Relaxed structures: SrZr0.25Sn0.75O3/Ba0.5Ca0.5Hf0.75Ge0.25O3 on Ba0.5Ca0.5Hf0.75Ge0.25O3(001)

Each layer is strained to the substrate's lattice, and an alloy is one ordered cell. In a superlattice, the layers' middles were held while the interfaces relaxed.

Bulk SrZr0.25Sn0.75O3, strained in its (001) plane, started from a⁻a⁻c⁺ tilts (SrZr0.25Sn0.75O3), relaxed in r2SCAN:
{"group": "P-1", "cell": {"a": 5.682, "b": 5.682, "c": 8.192, "alpha": 90.02, "beta": 90.14, "gamma": 90.0}, "sites": [["O", "2i", 0.011, 0.9401, 0.7475], ["O", "2i", 0.2123, 0.292, 0.9684], ["O", "2i", 0.2144, 0.2863, 0.5349], ["O", "2i", 0.2859, 0.7858, 0.4658], ["O", "2i", 0.2915, 0.7872, 0.0316], ["O", "2i", 0.4866, 0.4351, 0.2512], ["Sn", "1b", 0, 0, 0.5], ["Sn", "1e", 0.5, 0.5, 0], ["Sn", "1h", 0.5, 0.5, 0.5], ["Sr", "2i", 0.0271, 0.504, 0.2519], ["Sr", "2i", 0.4744, 0.0059, 0.7477], ["Zr", "1a", 0, 0, 0]]}

Bulk SrZr0.25Sn0.75O3, strained in its (001) plane, started from a⁻a⁻c⁻ tilts (SrZr0.25Sn0.75O3), relaxed in r2SCAN:
{"group": "P-1", "cell": {"a": 5.682, "b": 5.682, "c": 8.235, "alpha": 90.22, "beta": 90.26, "gamma": 90.0}, "sites": [["O", "2i", 0.0273, 0.9729, 0.7476], ["O", "2i", 0.2024, 0.2979, 0.4998], ["O", "2i", 0.2039, 0.6996, 0.0242], ["O", "2i", 0.2956, 0.7952, 0.4733], ["O", "2i", 0.3023, 0.202, 0.9995], ["O", "2i", 0.4693, 0.5306, 0.7489], ["Sn", "1b", 0, 0, 0.5], ["Sn", "1e", 0.5, 0.5, 0], ["Sn", "1h", 0.5, 0.5, 0.5], ["Sr", "2i", 0.0034, 0.5029, 0.7455], ["Sr", "2i", 0.4948, 0.9952, 0.75], ["Zr", "1a", 0, 0, 0]]}

A superlattice of the two layers (5 Ba, 6 Ca, 3 Ge, 8 Hf, 72 O, 10 Sn, 13 Sr and 3 Zr atoms), relaxed in r2SCAN:
120
Lattice="5.682 0 0 0 5.682 0 -0.0957 0.1154 48.8973" pbc="T T T"
O 4.044 1.193 0.035
Sn 2.879 2.846 0.026
O 4.566 3.961 0.385
O 0.152 0.256 2.03
Ba 2.842 5.649 2.045
O 2.493 2.745 2.135
Ca 0.059 2.745 2.205
O 4.254 4.133 3.797
O 4.184 1.494 4.009
Hf 5.653 5.676 4.044
Ge 2.815 2.857 4.053
O 1.442 4.204 4.083
O 1.361 1.571 4.296
Ca 5.586 2.925 5.94
Ba 2.778 0.054 6.007
O 3.098 2.985 5.973
O 5.496 5.373 6.063
O 1.101 1.731 7.738
O 3.969 1.182 8.08
Hf 2.81 2.859 8.099
O 1.65 4.535 8.119
Hf 5.651 5.7 8.099
O 4.518 3.986 8.461
O 0.107 0.355 10.137
O 2.531 2.714 10.224
Ba 2.836 5.669 10.185
Ca 0.038 2.797 10.269
O 4.243 4.147 11.89
Ge 2.794 2.867 12.149
O 1.422 4.222 12.136
Hf 5.635 5.708 12.149
O 4.166 1.513 12.162
O 1.345 1.588 12.408
Ca 5.55 2.938 14.029
Ba 2.752 0.066 14.113
O 3.057 3.021 14.074
O 5.481 5.379 14.161
O 1.059 1.752 15.844
O 3.941 1.204 16.217
Hf 2.767 2.873 16.211
O 1.623 4.556 16.208
Hf 5.623 5.709 16.21
O 4.48 4.001 16.563
O 0.114 0.343 18.251
Ca -0.027 2.785 18.332
Ba 2.823 5.661 18.32
O 2.453 2.761 18.351
O 4.3 4.104 19.965
O 4.116 1.469 20.226
Hf 5.64 0.051 20.282
Ge 2.801 2.875 20.285
O 1.49 4.295 20.412
O 1.35 1.596 20.583
Ca 5.571 3.007 22.106
O 3.171 2.996 22.168
Sr 2.777 0.133 22.253
O 5.303 5.471 22.262
O 1.048 1.78 23.876
O 1.616 4.586 24.121
Sn 2.735 2.896 24.242
Zr 5.601 5.725 24.296
O 3.888 1.234 24.442
O 4.38 4.076 24.58
O 2.386 2.905 26.331
Sr 2.787 5.573 26.349
O 0.237 0.175 26.361
Sr 5.557 2.764 26.351
O 3.957 1.271 28.129
O 4.373 4.12 28.097
Sn 5.591 0.068 28.399
Sn 2.748 2.896 28.387
O 1.54 4.53 28.646
O 1.122 1.69 28.699
Sr 2.725 0.217 30.43
O 3.112 2.847 30.44
Sr -0.059 3.054 30.438
O 5.258 5.675 30.434
O 1.119 1.73 32.254
O 1.569 4.549 32.254
Sn 2.751 2.915 32.513
Zr 5.592 5.756 32.513
O 3.933 1.281 32.772
O 4.383 4.101 32.772
O 0.249 0.142 34.582
Sr 5.558 2.775 34.58
O 2.382 2.997 34.571
Sr 2.773 5.608 34.577
O 3.964 1.302 36.323
O 4.374 4.142 36.329
Sn 2.75 2.925 36.609
Sn 5.591 5.766 36.609
O 1.125 1.709 36.889
O 1.536 4.549 36.895
Sr 2.726 0.243 38.642
O 3.117 2.854 38.647
Sr -0.058 3.076 38.638
O 5.25 5.709 38.637
O 1.117 1.752 40.44
O 1.571 4.571 40.462
Zr 5.591 0.097 40.705
Sn 2.752 2.934 40.707
O 3.929 1.296 40.956
O 4.386 4.118 40.969
O 0.241 0.19 42.775
Sr 5.565 2.797 42.774
O 2.391 2.985 42.768
Sr 2.775 5.632 42.778
O 4.375 4.163 44.496
O 3.961 1.316 44.578
Sn 2.751 2.953 44.81
Sn -0.087 5.777 44.802
O 1.545 4.579 45.037
O 1.13 1.726 45.115
Sr 2.726 0.256 46.819
O 3.099 2.99 46.85
O 5.285 5.655 46.834
Sr -0.062 3.061 46.872
O 1.162 1.735 48.653
O 1.579 4.584 48.718
Hf -0.092 0.119 48.873
